Relaxed point defects in KNaAl2Si2Te2Se6 (P1)

Each is one defect in a periodic cell, named by the atoms that it adds and removes. Nearby atoms may have rearranged, and its site needn't be the most stable one. Unless it was free, the lattice is the bulk crystal's, which may come from another functional.

Na in place of one Al atom (Al7K4Na5Se24Si8Te8, charge -2), relaxed in r2SCAN+rVV10:
56
Lattice="-0.2256 0.2274 12.3241 7.7255 -8.0557 6.1792 8.2306 8.2876 6.1624" pbc="T T T"
K 0.003 0.009 1.482
Se 2.771 -1.202 2.929
Al 3.877 0.047 4.638
Na 4.4 4.39 4.662
Se 6.496 -5.151 6.059
Se 6.755 3.021 6.11
Se 5.104 -1.239 6.238
Se 2.551 1.301 6.174
Si 3.843 0.086 7.627
K 7.924 0.155 7.619
Al 7.776 -3.971 7.717
Al 8.051 4.192 7.732
Te 5.18 1.618 9.095
Se 2.648 -1.138 9.184
Se 10.725 -1.126 9.212
Se 6.802 5.544 9.245
Se 8.986 -5.234 9.347
Se 6.489 -2.668 9.264
Se 9.213 2.849 9.318
Na 11.844 4.303 10.292
Na 4.222 4.431 10.591
Si 7.732 -3.915 10.73
Si 7.971 4.201 10.749
Al 3.828 0.204 10.792
Al 11.912 0.171 10.86
Se 6.451 2.985 11.873
Te 9.59 5.541 12.063
Se 6.386 -5.037 12.213
Te 9.218 -2.556 12.241
Se 2.539 1.519 12.321
Se 5.087 -1.006 12.427
Se 10.635 1.506 12.373
Se 13.112 -1.068 12.509
Si 3.796 0.302 13.796
K 7.843 0.456 13.792
K 8.104 8.231 13.848
Al 7.654 -3.862 13.877
Si 11.836 0.262 13.863
Na 7.618 4.346 13.877
Se 6.37 -2.561 15.43
Se 10.57 -0.967 15.352
Te 13.203 1.729 15.393
Te 5.08 1.784 15.378
Se 8.859 -5.143 15.499
Se 9.143 2.989 15.729
Se 6.567 5.863 15.835
Na 11.63 4.352 16.471
Si 7.615 -3.817 16.886
Si 7.889 4.408 16.924
Al 11.747 0.306 17.024
Te 9.127 -2.48 18.385
Te 9.455 5.687 18.48
Se 12.979 -1.002 18.614
Se 10.49 1.575 18.587
Si 11.741 0.319 20.024
Te 13.114 1.813 21.525

Na in place of one Al atom (Al7K4Na5Se24Si8Te8, charge -1, atomic moments summing to 0.6 μB), relaxed in r2SCAN+rVV10:
56
Lattice="-0.2256 0.2274 12.3241 7.7255 -8.0557 6.1792 8.2306 8.2876 6.1624" pbc="T T T"
K 0.018 0.027 1.391
Se 2.775 -1.211 2.905
Al 3.879 0.04 4.608
Na 4.493 4.422 4.876
Se 6.482 -5.143 6.048
Se 7.029 3.02 5.987
Se 2.481 1.221 6.119
Se 5.058 -1.307 6.189
Si 3.801 0.035 7.569
Al 7.767 -3.987 7.723
K 7.965 0.101 7.662
Al 8.23 4.192 7.72
Te 5.181 1.586 8.974
Se 2.634 -1.141 9.174
Se 10.76 -1.139 9.232
Se 8.961 -5.27 9.343
Se 6.481 -2.683 9.276
Se 6.969 5.509 9.297
Se 9.358 2.86 9.357
Na 4.138 4.303 10.448
Na 11.928 4.368 10.567
Si 7.732 -3.941 10.735
Al 3.86 0.21 10.753
Si 7.967 4.032 10.782
Al 11.943 0.157 10.89
Se 6.422 2.766 11.765
Se 6.383 -5.037 12.233
Te 9.237 -2.579 12.231
Se 2.581 1.524 12.3
Se 5.109 -1.002 12.402
Se 10.648 1.49 12.396
Te 9.359 5.286 12.479
Se 13.105 -1.074 12.582
Si 3.817 0.29 13.772
K 7.869 0.429 13.792
Na 6.533 4.48 13.846
Al 7.668 -3.859 13.882
Si 11.818 0.255 13.917
K 8.078 8.317 13.895
Se 9.098 3.43 15.236
Se 6.396 -2.544 15.432
Se 10.541 -0.975 15.393
Te 13.215 1.699 15.427
Te 5.104 1.777 15.37
Se 8.88 -5.132 15.512
Se 6.581 6.127 15.969
Na 11.778 4.398 16.388
Si 7.984 4.624 16.82
Si 7.625 -3.805 16.893
Al 11.757 0.27 17.042
Te 9.144 -2.501 18.41
Te 9.609 5.7 18.445
Se 13 -1.004 18.649
Se 10.495 1.563 18.581
Si 11.744 0.332 20.048
Te 13.084 1.849 21.545

Al in place of one Se atom (Al9K4Na4Se23Si8Te8, charge +1), relaxed in r2SCAN+rVV10:
56
Lattice="-0.2256 0.2274 12.3241 7.7255 -8.0557 6.1792 8.2306 8.2876 6.1624" pbc="T T T"
Se 2.676 -0.87 3.078
Na 3.935 -3.512 4.406
Al 3.926 0.453 4.664
Se 6.284 -5.061 5.931
Se 2.599 1.665 6.249
Se 5.105 -0.9 6.256
Se 6.855 2.974 6.316
Na 4.035 4.105 7.212
K 7.628 -7.915 7.38
Al 7.532 -3.932 7.657
Si 3.794 0.328 7.682
Al 8.305 4.241 7.739
K 7.98 0.174 7.908
Se 2.468 -0.858 9.129
Se 6.265 -2.601 9.204
Se 11.598 -2.072 9.168
Se 8.706 -5.225 9.299
Te 5.17 1.763 9.253
Se 9.611 3.02 9.334
Se 7.086 5.578 9.304
Si 7.489 -3.865 10.68
Si 8.29 4.258 10.736
Al 12.258 -0.357 10.83
Al 3.67 0.321 10.839
K 7.576 -7.825 11.29
Na 3.994 4.037 11.495
Se 10.831 1.145 12
Se 6.874 3.019 12.045
Te 9.008 -2.473 12.116
Se 6.119 -4.915 12.191
Se 2.398 1.696 12.339
Te 9.653 5.582 12.37
Se 4.882 -0.874 12.508
Se 13.2 -1.414 12.727
Al 7.491 -3.784 13.815
Si 11.808 0.085 13.785
Si 3.685 0.534 13.849
Al 7.717 4.474 13.794
K 7.782 0.383 13.911
Se 10.469 -1.072 15.264
Te 12.992 1.699 15.317
Te 5.022 2.114 15.283
Se 8.717 -5.043 15.442
Se 6.254 -2.441 15.384
Al 6.223 5.829 15.366
Se 8.831 3.245 15.564
Na 11.56 4.612 15.993
Si 7.492 -3.72 16.824
Al 11.702 0.109 16.957
Si 7.598 4.557 17.034
Se 13.119 -1.417 18.178
Te 9.431 5.8 18.314
Te 8.942 -2.395 18.396
Se 10.81 1.197 18.929
Si 12.196 -0.292 19.913
Te 14.009 0.603 21.484

Al in place of one Se atom (Al9K4Na4Se23Si8Te8, charge +3), loosely relaxed in r2SCAN+rVV10:
56
Lattice="-0.2256 0.2274 12.3241 7.7255 -8.0557 6.1792 8.2306 8.2876 6.1624" pbc="T T T"
Se 2.235 -0.26 3.214
Al 4.098 0.502 4.754
Se 6.319 -5.135 5.784
Se 6.849 3.012 6.024
Se 5.159 -1.037 6.16
Se 2.814 1.776 6.387
Al 7.273 -3.607 7.245
Na 4.333 4.386 7.479
Al 8.176 4.195 7.646
K -0.083 0.081 7.681
K 8.054 0.247 7.734
Si 3.967 0.142 7.752
Se 10.741 -1.323 8.898
Se 2.729 -1.119 9.171
Se 6.868 5.537 9.151
Se 6.544 -2.926 9.316
Te 5.271 1.644 9.267
Se 9.312 2.912 9.307
Al 9.721 -5.912 10.128
Si 7.926 -4.244 10.627
Al 11.818 -0.037 10.597
Si 8.061 4.279 10.649
Na 11.793 3.742 10.822
Al 3.651 0.345 10.871
Na 4.142 4.407 11.62
Te 9.237 -2.64 12.046
Se 6.488 -5.285 12.08
Se 2.263 1.87 12.144
Se 13.057 -1.295 12.22
Se 10.559 1.259 12.191
Se 6.752 3.122 12.156
Te 9.586 5.62 12.151
Se 4.693 -0.657 12.805
K 15.754 0.17 13.054
Si 11.883 0.079 13.633
Al 7.625 -3.896 13.685
K 7.828 0.225 13.848
Si 3.395 0.87 13.822
Al 8.026 4.341 13.829
Se 10.689 -1.187 15.149
Te 13.304 1.559 15.106
Se 6.269 -2.588 15.171
Te 4.401 2.686 15.339
Se 8.845 -5.107 15.369
Se 9.099 2.932 15.439
Se 6.774 5.662 15.374
Si 7.516 -3.784 16.634
Al 11.898 0.123 16.781
Si 7.951 4.354 16.819
Na 11.866 3.83 16.901
Te 8.901 -2.343 18.208
Se 10.539 1.408 18.28
Te 9.57 5.615 18.311
Se 13.124 -1.063 18.454
Si 11.759 0.21 19.805
Te 13.035 1.714 21.359

Al in place of one Se atom (Al9K4Na4Se23Si8Te8, charge -1), relaxed in r2SCAN+rVV10:
56
Lattice="-0.2256 0.2274 12.3241 7.7255 -8.0557 6.1792 8.2306 8.2876 6.1624" pbc="T T T"
Se 2.797 -1.141 2.797
Na 3.938 -3.855 4.316
Al 3.836 0.258 4.472
Se 2.155 1.725 5.331
Se 6.425 -5.178 5.917
Se 6.892 2.992 6.014
Se 4.997 -0.947 6.151
Na 3.882 3.937 6.734
K 8.2 8.211 7.218
K 0.005 0.215 7.545
Si 3.478 0.184 7.61
Al 7.749 -4.139 7.658
K 7.848 0.108 7.715
Al 8.169 4.121 7.722
Se 6.401 -2.685 9.072
Te 5.094 1.788 9.056
Se 10.695 -1.211 9.152
Se 6.891 5.475 9.241
Se 2.744 -1.348 9.298
Se 9.355 2.859 9.379
Al 8.988 -5.348 9.581
Na 3.856 -3.854 10.394
Al 3.856 0.194 10.686
Si 8.128 4.248 10.719
Si 7.539 -3.787 10.759
Al 11.867 0.04 10.82
Na 4.098 4.071 11.29
Te 8.956 -2.271 12.239
Se 2.496 1.508 12.174
Se 6.827 3.129 12.236
Te 9.647 5.621 12.181
Se 6.065 -4.803 12.271
Se 13.06 -1.297 12.429
Se 5.186 -0.864 12.369
Se 10.7 1.397 12.417
Si 3.809 0.383 13.679
Al 7.459 -3.676 13.84
Si 11.928 0.117 13.846
Al 8.1 4.365 13.879
K 7.837 0.374 14.118
Te 4.983 2.022 15.179
Se 8.772 -5.019 15.346
Se 10.686 -1.103 15.342
Te 13.368 1.551 15.37
Se 6.85 5.672 15.436
Se 6.281 -2.42 15.495
Se 9.295 3.051 15.496
Si 7.572 -3.764 16.83
Si 8.038 4.377 16.887
Al 11.862 0.165 17.008
Te 9.082 -2.488 18.373
Te 9.585 5.582 18.449
Se 10.523 1.456 18.499
Se 13.038 -1.105 18.648
Si 11.735 0.232 20.001
Te 13.097 1.699 21.527

Al in place of one Se atom (Al9K4Na4Se23Si8Te8, charge -3), relaxed in r2SCAN+rVV10:
56
Lattice="-0.2256 0.2274 12.3241 7.7255 -8.0557 6.1792 8.2306 8.2876 6.1624" pbc="T T T"
K 0.204 -0.01 1.947
Se 3.068 -1.714 2.695
Al 3.635 -0.1 4.435
Na 4.198 -3.723 4.809
Se 1.68 1.118 4.797
Se 6.495 -5.235 5.958
Se 6.598 3.066 6.002
Se 4.763 -1.151 6.24
K 7.726 -0.014 7.521
Si 3.208 0.038 7.637
Al 7.866 4.15 7.751
Al 7.929 -4.381 7.855
Te 4.96 1.577 8.982
Se 6.675 -2.679 9.163
Se 10.669 -0.873 9.297
Se 6.578 5.454 9.309
Se 2.665 -1.554 9.391
Se 8.987 2.794 9.378
Al 9.841 -5.048 9.459
Si 8.001 -3.916 10.659
Na 4.284 -3.559 10.746
Al 3.863 0.004 10.69
Si 7.831 4.196 10.75
Na 12.015 -3.304 10.787
Na 3.782 3.855 10.812
Al 11.923 0.432 10.873
Te 9.378 5.559 12.182
Se 6.438 -4.886 12.262
Se 5.369 -1.043 12.252
Se 2.58 1.223 12.33
Se 6.512 3.126 12.297
Te 9.279 -2.378 12.367
Se 13.223 -0.837 12.456
Se 10.694 1.695 12.486
K 7.614 -7.749 13.701
Si 3.975 0.024 13.706
Al 7.715 -3.732 13.898
K 7.949 0.333 13.893
Si 11.925 0.38 13.908
Al 7.834 4.343 13.898
Te 5.155 1.502 15.344
Se 10.696 -0.915 15.358
Se 6.637 5.729 15.444
Se 8.876 -5.138 15.482
Se 6.503 -2.448 15.526
Te 13.275 1.809 15.481
Se 9.041 3.08 15.528
Si 7.679 -3.823 16.935
Si 7.816 4.416 16.919
Al 11.777 0.362 17.061
Te 9.224 -2.589 18.446
Se 10.387 1.625 18.54
Te 9.273 5.665 18.511
Se 12.95 -0.881 18.726
Si 11.676 0.498 20.056
Te 13.051 2.056 21.477

Al in place of one Se atom (Al9K4Na4Se23Si8Te8, charge +2, atomic moments summing to 0.4 μB), loosely relaxed in r2SCAN+rVV10:
56
Lattice="-0.2256 0.2274 12.3241 7.7255 -8.0557 6.1792 8.2306 8.2876 6.1624" pbc="T T T"
Se 2.667 -0.87 3.065
Na 3.956 -3.489 4.408
Al 3.928 0.451 4.652
Se 6.281 -5.051 5.925
Se 5.099 -0.909 6.245
Se 2.605 1.67 6.231
Se 6.816 3.029 6.242
K 7.606 -7.859 7.382
Al 7.539 -3.924 7.646
Si 3.795 0.333 7.662
Al 8.23 4.301 7.732
K 7.962 0.173 7.905
Se 2.472 -0.852 9.112
Se 6.286 -2.586 9.199
Se 11.631 -2.105 9.191
Te 5.168 1.778 9.233
Se 8.72 -5.217 9.284
Se 9.549 3.075 9.321
Se 7.016 5.603 9.324
Si 7.5 -3.866 10.67
Si 8.232 4.288 10.746
Al 3.671 0.33 10.823
Al 12.264 -0.362 10.854
K 7.579 -7.789 11.266
Na 3.938 4.055 11.459
Se 10.836 1.145 11.997
Te 9.013 -2.478 12.114
Se 6.847 3.031 12.102
Se 6.118 -4.914 12.172
Se 2.395 1.692 12.328
Te 9.597 5.617 12.406
Se 4.855 -0.903 12.484
Se 13.201 -1.427 12.745
Na 11.652 -3.922 13.455
Al 7.492 -3.798 13.805
Si 11.811 0.088 13.795
Si 3.679 0.52 13.828
Al 7.869 4.309 13.844
K 7.745 0.294 13.901
Se 10.477 -1.074 15.276
Te 12.993 1.696 15.336
Te 5.026 2.101 15.261
Se 8.718 -5.051 15.438
Se 6.247 -2.457 15.369
Al 6.223 5.875 15.43
Se 8.954 3.124 15.605
Na 11.686 4.666 15.995
Si 7.494 -3.719 16.816
Al 11.71 0.1 16.977
Si 7.707 4.477 16.983
Se 13.136 -1.424 18.219
Te 9.376 5.849 18.277
Te 8.938 -2.38 18.383
Se 10.817 1.186 18.959
Si 12.202 -0.296 19.935
Te 14.051 0.582 21.499

Al in place of one Se atom (Al9K4Na4Se23Si8Te8, charge -2, atomic moments summing to 0.3 μB), loosely relaxed in r2SCAN+rVV10:
56
Lattice="-0.2256 0.2274 12.3241 7.7255 -8.0557 6.1792 8.2306 8.2876 6.1624" pbc="T T T"
K 0.014 0.006 1.257
Se 2.848 -1.193 2.793
Na 4.004 -3.782 4.417
Al 3.814 0.242 4.496
Se 2.121 1.695 5.28
Se 6.387 -5.22 5.879
Se 6.874 3.003 6.031
Se 4.938 -0.984 6.183
Na 3.798 3.88 6.651
Si 3.388 0.172 7.601
Al 7.768 -4.288 7.71
K 7.801 0.051 7.715
Al 8.138 4.14 7.741
Te 5.036 1.804 9.027
Se 6.447 -2.721 9.053
Se 10.678 -1.189 9.168
Se 2.697 -1.359 9.341
Se 6.854 5.476 9.272
Al 9.462 -5.098 9.435
Se 9.329 2.872 9.389
Na 3.948 -3.778 10.434
Si 7.73 -3.853 10.633
Al 3.84 0.201 10.678
Si 8.101 4.247 10.738
Al 11.864 0.065 10.822
Na 4.05 4.086 11.262
Se 6.212 -4.878 12.171
Se 2.525 1.514 12.208
Te 9.612 5.629 12.197
Te 8.989 -2.273 12.258
Se 5.213 -0.867 12.33
Se 6.801 3.132 12.264
Se 13.082 -1.241 12.443
Se 10.67 1.406 12.411
K 7.677 -7.793 13.661
Si 3.845 0.35 13.683
Al 7.482 -3.706 13.797
Si 11.893 0.128 13.856
Al 8.075 4.371 13.899
K 7.871 0.349 14.114
Te 5.044 1.943 15.207
Se 8.757 -5.055 15.338
Se 10.67 -1.121 15.353
Te 13.287 1.587 15.375
Se 6.81 5.674 15.444
Se 6.277 -2.454 15.453
Se 9.285 3.078 15.519
Si 7.545 -3.8 16.819
Si 8.012 4.399 16.902
Al 11.82 0.175 17.01
Te 9.037 -2.536 18.359
Se 10.48 1.462 18.506
Te 9.526 5.637 18.473
Se 13.006 -1.091 18.653
Si 11.705 0.252 20.012
Te 13.078 1.734 21.512

Al in place of one Te atom (Al9K4Na4Se24Si8Te7, charge +1), relaxed in r2SCAN+rVV10:
56
Lattice="-0.2256 0.2274 12.3241 7.7255 -8.0557 6.1792 8.2306 8.2876 6.1624" pbc="T T T"
K 0.081 0.045 1.345
Se 3.071 -0.791 3.037
Na 4.131 -3.545 4.307
Al 4.232 0.511 4.714
Se 6.481 -5.023 5.882
Se 2.713 1.583 6.238
Se 5.186 -1.055 6.291
Se 6.563 2.829 6.412
Al 7.749 -3.931 7.62
Si 3.872 0.215 7.645
Al 8.097 4.216 7.678
K 8.013 0.157 7.863
Se 10.787 -1.126 9.064
Se 2.575 -1.011 9.088
Se 8.964 -5.296 9.171
Se 6.493 -2.672 9.235
Te 5.201 1.658 9.234
Se 6.925 5.625 9.233
Se 9.467 3.116 9.302
Si 7.79 -3.977 10.592
Al 11.939 0.145 10.729
Si 8.076 4.288 10.696
Al 3.691 0.24 10.795
Na 3.94 -3.894 10.914
Se 6.572 3 11.916
Te 9.353 -2.647 12.038
Se 6.447 -5.021 12.152
Se 4.858 -1.149 12.329
Se 10.675 1.484 12.257
Se 13.153 -1.106 12.395
Se 2.624 1.672 12.365
Te 9.363 5.393 12.578
K 7.782 0.112 12.966
K 7.638 -7.801 13.571
Na 11.798 -3.795 13.592
Si 11.869 0.238 13.748
Al 7.728 -3.761 13.766
Si 4.101 0.523 13.76
Al 7.576 3.96 13.826
Se 10.62 -1.03 15.209
Se 6.475 -2.375 15.274
Te 13.18 1.751 15.258
Se 5.761 4.646 15.347
Se 8.931 -4.992 15.437
Al 5.472 2.022 15.376
Se 8.092 2.197 15.506
Si 7.652 -3.65 16.781
Al 11.802 0.247 16.884
Si 7.337 3.917 16.914
Na 11.638 -3.792 17.519
Te 9.042 5.486 17.852
Te 9.045 -2.284 18.348
Se 10.546 1.595 18.422
Se 13.025 -1.009 18.524
Si 11.778 0.355 19.911
Te 13.159 1.814 21.431

Al in place of one Te atom (Al9K4Na4Se24Si8Te7, charge +3), relaxed in r2SCAN+rVV10:
56
Lattice="-0.2256 0.2274 12.3241 7.7255 -8.0557 6.1792 8.2306 8.2876 6.1624" pbc="T T T"
Se 2.682 -1.036 3.183
Al 3.809 0.201 4.921
Se 6.795 3.081 6.163
Se 6.493 -5.097 6.253
Se 4.995 -1.169 6.482
Se 2.628 1.557 6.474
K 7.898 0.222 7.474
K 7.789 -7.916 7.808
Al 8.061 4.232 7.831
Al 7.823 -3.879 7.852
Si 3.86 0.235 7.88
Se 10.85 -1.486 8.967
Se 6.702 -2.411 9.388
Se 2.583 -0.922 9.416
Te 5.37 1.596 9.37
Se 6.789 5.557 9.404
Se 9.163 -5.052 9.463
Se 9.235 2.917 9.464
Na 4.066 4.281 10.073
Na 11.795 4.515 10.093
Na 3.699 -3.49 10.431
Al 12.054 -0.264 10.669
Si 8.1 -3.549 10.793
Si 8.024 4.28 10.868
Al 3.859 0.306 11.046
Al 9.926 -1.891 11.349
Se 10.056 0.533 12.025
Se 6.627 -4.743 12.129
Te 9.644 5.53 12.324
Se 12.332 -1.99 12.375
Se 6.693 3.171 12.393
Se 2.648 1.695 12.581
Se 5.016 -1.012 12.68
Si 11.421 -0.306 13.756
K 8.146 8.36 13.773
Na 4.16 4.261 13.99
Al 8.049 4.359 14.004
Si 3.811 0.371 14.06
Al 7.25 -4.09 14.247
K 7.661 0.365 14.249
Te 12.808 1.414 14.889
Se 10.273 -1.296 15.437
Se 6.728 5.688 15.507
Se 8.776 -5.158 15.62
Se 6.257 -2.542 15.649
Te 5.099 1.833 15.664
Se 9.24 3.129 15.675
Al 11.598 0.18 16.874
Si 7.921 4.44 17.038
Si 7.593 -3.806 17.078
Te 9.154 -2.446 18.442
Se 12.997 -0.95 18.502
Se 10.528 1.637 18.475
Te 9.397 5.803 18.551
Si 11.769 0.383 19.867
Te 13.03 1.74 21.622

Al in place of one Te atom (Al9K4Na4Se24Si8Te7, charge -1), relaxed in r2SCAN+rVV10:
56
Lattice="-0.2256 0.2274 12.3241 7.7255 -8.0557 6.1792 8.2306 8.2876 6.1624" pbc="T T T"
K 0.136 0.029 1.52
Se 2.744 -1.513 3.019
Al 3.754 0.352 4.398
Na 3.866 -3.804 4.521
Na 4.224 4.136 4.703
Se 6.532 -5.161 6.051
Se 5.081 -0.936 6.107
Se 6.707 3.01 6.066
Se 2.481 1.441 6.231
K 7.904 0.144 7.646
Si 3.827 0.234 7.611
Al 7.815 -3.985 7.712
Al 7.997 4.202 7.731
Se 6.516 -2.682 9.242
Se 10.711 -1.094 9.17
Se 2.657 -1.007 9.196
Te 5.201 1.65 9.214
Se 9.045 -5.225 9.348
Se 6.741 5.547 9.264
Se 9.196 2.921 9.356
Na 3.768 -3.711 10.538
Si 7.765 -3.919 10.721
Si 7.94 4.247 10.747
Na 4.075 4.335 10.661
Al 11.875 0.212 10.818
Al 3.915 0.155 10.947
Se 6.445 -5.071 12.205
Te 9.254 -2.566 12.23
Se 6.529 3.128 12.249
Se 5.019 -1.466 12.289
Te 9.415 5.558 12.32
Se 13.132 -1.037 12.431
Se 10.59 1.489 12.374
Se 2.923 1.445 12.743
K 7.726 0.244 13.736
Si 11.853 0.256 13.825
Al 7.715 -3.892 13.879
Al 7.781 4.275 13.926
K 8.077 8.405 13.892
Si 4.124 -0.183 14.068
Al 4.893 2.005 14.902
Se 10.607 -0.986 15.315
Se 6.429 -2.569 15.423
Te 13.211 1.734 15.352
Se 8.912 -5.153 15.536
Se 9.029 2.991 15.523
Se 6.61 5.674 15.488
Si 7.662 -3.813 16.894
Si 7.834 4.361 16.908
Al 11.766 0.305 16.983
Te 9.165 -2.476 18.394
Te 9.363 5.674 18.395
Se 10.456 1.59 18.51
Se 12.985 -0.946 18.618
Si 11.704 0.376 19.988
Te 13.028 1.908 21.489

Al in place of one Te atom (Al9K4Na4Se24Si8Te7, charge -3), relaxed in r2SCAN+rVV10:
56
Lattice="-0.2256 0.2274 12.3241 7.7255 -8.0557 6.1792 8.2306 8.2876 6.1624" pbc="T T T"
Se 2.713 -1.271 2.975
Al 3.901 -0.007 4.644
Se 6.487 -5.096 6.112
Se 6.737 3.014 6.069
Se 5.134 -1.294 6.234
Se 2.639 1.286 6.192
Si 3.873 0.017 7.629
K 7.977 0.109 7.614
K 7.639 -7.943 7.664
Al 8.031 4.195 7.718
Al 7.769 -3.9 7.763
Se 10.664 -1.075 9.113
Te 5.19 1.562 9.145
Se 2.631 -1.185 9.16
Se 8.931 -5.284 9.289
Se 6.547 -2.576 9.302
Se 6.715 5.478 9.259
Se 9.216 2.907 9.351
Na 11.494 -3.866 10.048
Na 12.143 4.062 10.741
Si 7.94 4.215 10.735
Si 7.994 -3.717 10.848
Al 3.752 0.167 10.802
Na 4.093 -3.762 11.02
Al 10.823 -0.66 11.488
Se 6.548 -4.941 12.24
Se 6.617 3.086 12.218
Te 9.426 5.6 12.223
Al 9.594 -2.68 12.311
Se 2.478 1.446 12.345
Se 5.012 -1.087 12.417
Se 10.587 1.615 12.47
Se 13.079 -0.901 12.559
K 7.553 -7.768 13.828
Al 7.833 -3.59 13.842
K 7.887 0.134 13.807
Si 3.714 0.204 13.801
Si 11.891 0.447 13.939
Al 7.899 4.256 13.876
Na 11.476 -3.639 14.545
Te 5.093 1.67 15.327
Se 10.639 -0.819 15.438
Se 6.605 5.575 15.415
Se 6.349 -2.509 15.526
Te 13.233 1.881 15.5
Se 9.092 2.996 15.521
Se 8.847 -5.095 15.563
Si 7.622 -3.766 16.936
Si 7.847 4.339 16.879
Al 11.82 0.392 17.14
Te 9.164 -2.466 18.421
Te 9.329 5.726 18.372
Se 13.011 -0.884 18.735
Se 10.573 1.725 18.666
Si 11.849 0.506 20.198
Te 13.2 1.856 21.667

Al in place of one Te atom (Al9K4Na4Se24Si8Te7, charge +2, atomic moments summing to 0.4 μB), relaxed in r2SCAN+rVV10:
56
Lattice="-0.2256 0.2274 12.3241 7.7255 -8.0557 6.1792 8.2306 8.2876 6.1624" pbc="T T T"
Se 2.925 -0.898 2.98
Na 4.137 -3.79 4.22
Al 4.011 0.341 4.683
Se 6.476 -5.018 5.883
Se 5.209 -1.022 6.214
Se 2.711 1.593 6.197
Se 6.545 2.854 6.418
K 7.747 -7.953 7.401
Al 7.746 -3.924 7.619
Si 3.927 0.261 7.625
Al 8.101 4.233 7.693
K 8.05 0.165 7.878
Se 10.799 -1.148 9.054
Se 2.663 -0.963 9.098
Se 8.943 -5.316 9.161
Se 6.493 -2.67 9.242
Te 5.236 1.719 9.206
Se 9.468 3.118 9.314
Se 6.935 5.629 9.266
Si 7.783 -3.994 10.594
Al 11.934 0.125 10.726
Si 8.078 4.275 10.724
Na 3.954 -3.954 10.844
Al 3.758 0.325 10.803
Se 6.569 2.962 11.926
Te 9.364 -2.683 12.029
Se 6.442 -5.034 12.153
Se 10.686 1.487 12.245
Se 4.906 -1.062 12.378
Se 13.146 -1.118 12.399
Se 2.691 1.761 12.404
Te 9.346 5.362 12.642
K 7.881 0.071 13.04
K 7.652 -7.8 13.612
Na 11.834 -3.67 13.65
Si 11.872 0.245 13.746
Al 7.73 -3.778 13.763
Si 3.995 0.481 13.807
Al 7.539 3.944 13.839
Se 10.62 -1.021 15.213
Se 6.466 -2.393 15.268
Te 13.194 1.749 15.252
Al 5.468 2.059 15.334
Se 8.937 -4.997 15.448
Se 5.699 4.622 15.373
Se 8.029 2.169 15.546
Si 7.653 -3.651 16.783
Al 11.813 0.26 16.883
Si 7.323 3.939 16.934
Na 11.723 -3.617 17.522
Te 9.043 5.499 17.845
Te 9.04 -2.279 18.347
Se 10.551 1.598 18.425
Se 13.054 -0.987 18.519
Si 11.782 0.352 19.91
Te 13.172 1.791 21.438

Al in place of one Te atom (Al9K4Na4Se24Si8Te7, charge -2, atomic moments summing to 0.2 μB), relaxed in r2SCAN+rVV10:
56
Lattice="-0.2256 0.2274 12.3241 7.7255 -8.0557 6.1792 8.2306 8.2876 6.1624" pbc="T T T"
Se 2.738 -1.187 3.04
Al 3.867 0.154 4.695
Se 6.428 -5.136 6.101
Se 6.79 3.036 6.15
Se 2.608 1.447 6.246
Se 5.124 -1.108 6.286
K 7.657 -7.971 7.632
Si 3.864 0.188 7.685
Al 7.657 -3.913 7.762
K 7.946 0.166 7.754
Al 8.108 4.208 7.783
Se 10.641 -1.167 9.126
Se 2.642 -1.053 9.19
Te 5.187 1.711 9.218
Se 8.935 -5.251 9.253
Se 6.421 -2.643 9.326
Se 6.827 5.511 9.34
Se 9.3 2.916 9.414
Na 12.153 4.089 10.541
Si 7.889 -3.789 10.786
Al 3.773 0.257 10.846
Si 8.046 4.239 10.809
Na 3.962 -3.95 11.188
Al 10.92 -0.762 11.475
Se 6.515 -4.998 12.253
Al 9.28 -2.501 12.268
Se 6.711 3.108 12.289
Te 9.577 5.566 12.301
Se 2.498 1.526 12.407
Se 5.011 -1.029 12.455
Se 10.625 1.454 12.484
Se 13.055 -1.144 12.654
K 7.563 -7.823 13.843
Al 7.748 -3.644 13.892
Si 3.745 0.269 13.858
Al 8.006 4.272 13.949
K 7.858 0.207 13.985
Si 11.886 0.299 13.991
Na 11.648 -3.504 14.354
Te 5.075 1.798 15.366
Se 6.266 -2.548 15.529
Se 10.6 -0.923 15.493
Te 13.249 1.73 15.53
Se 6.683 5.585 15.457
Se 8.847 -5.076 15.579
Se 9.151 2.987 15.613
Si 7.555 -3.798 16.931
Si 7.89 4.348 16.946
Al 11.815 0.277 17.176
Te 9.003 -2.391 18.427
Te 9.397 5.739 18.422
Se 10.611 1.66 18.698
Se 12.983 -1.024 18.783
Si 11.848 0.414 20.231
Na 11.292 -3.619 20.411
Te 13.202 1.706 21.75

Si in place of one Se atom (Al8K4Na4Se23Si9Te8, charge -2), relaxed in r2SCAN+rVV10:
56
Lattice="-0.2256 0.2274 12.3241 7.7255 -8.0557 6.1792 8.2306 8.2876 6.1624" pbc="T T T"
K 0.046 -0.046 1.5
Se 2.797 -1.198 3.001
Na 4.428 4.452 4.553
Al 3.911 0.049 4.734
Se 6.52 -5.17 6.049
Si 6.478 2.852 5.954
Se 2.553 1.295 6.257
Se 5.034 -1.297 6.371
K 7.891 0.178 7.533
Al 7.802 4.019 7.558
Al 7.792 -3.991 7.718
Si 3.825 0.097 7.726
Se 10.722 -1.076 9.139
Te 5.208 1.593 9.204
Se 6.506 -2.676 9.256
Se 2.583 -1.093 9.264
Se 9.173 2.903 9.341
Se 6.693 5.475 9.27
Se 9.004 -5.25 9.352
Na 11.829 4.346 10.213
Si 7.748 -3.918 10.722
Si 7.964 4.255 10.701
Na 4.176 4.372 10.66
Al 11.881 0.234 10.794
Al 3.811 0.197 10.889
Se 6.391 -5.024 12.21
Te 9.24 -2.565 12.222
Se 6.636 3.173 12.246
Te 9.497 5.612 12.165
Se 10.598 1.521 12.334
Se 13.131 -1.017 12.404
Se 2.604 1.551 12.43
Se 5.081 -1.07 12.456
K 7.847 0.345 13.848
Si 11.856 0.285 13.786
Al 7.673 -3.85 13.872
Si 3.895 0.303 13.894
Al 7.966 4.363 13.892
K 8.083 8.373 13.863
Se 10.63 -0.978 15.284
Te 13.212 1.757 15.321
Se 6.385 -2.561 15.438
Se 6.727 5.702 15.39
Se 8.884 -5.133 15.496
Se 9.172 3.076 15.455
Te 5.212 1.754 15.589
Na 11.656 4.427 16.604
Si 7.633 -3.822 16.886
Al 11.774 0.321 16.951
Si 7.715 4.238 17.016
Te 9.134 -2.476 18.382
Se 10.477 1.598 18.488
Te 9.339 5.644 18.452
Se 12.996 -0.956 18.563
Si 11.73 0.367 19.943
Te 13.068 1.886 21.456
